Relaxed structures from a DFT study of gaseous TaF(OH); name: fluoro(hydroxo)tantalum

They can include metastable forms and fragments. An ion may have rearranged or come apart. Learned potentials proposed many of the starting structures.

The neutral form of TaF(OH) (1 F, 1 H, 1 O and 1 Ta atoms, quartet), relaxed in ωB97X-D3(BJ):
4
pbc="F F F"
Ta -0.499 0.43 -0.256
F -1.815 1.62 -0.939
O 0.821 -0.736 0.425
H 1.494 -1.315 0.77

The cation of TaF(OH) (1 F, 1 H, 1 O and 1 Ta atoms, charge +1, triplet), relaxed in ωB97X-D3(BJ):
4
pbc="F F F"
Ta -0.152 0.186 -0.913
F -1.483 1.435 -0.849
O 0.697 -0.675 0.434
H 0.939 -0.945 1.328

The anion of TaF(OH) (1 F, 1 H, 1 O and 1 Ta atoms, charge -1, triplet), relaxed in ωB97X-D3(BJ):
4
pbc="F F F"
Ta -0.504 0.443 -0.244
F -1.863 1.641 -0.915
O 0.848 -0.747 0.418
H 1.518 -1.337 0.741
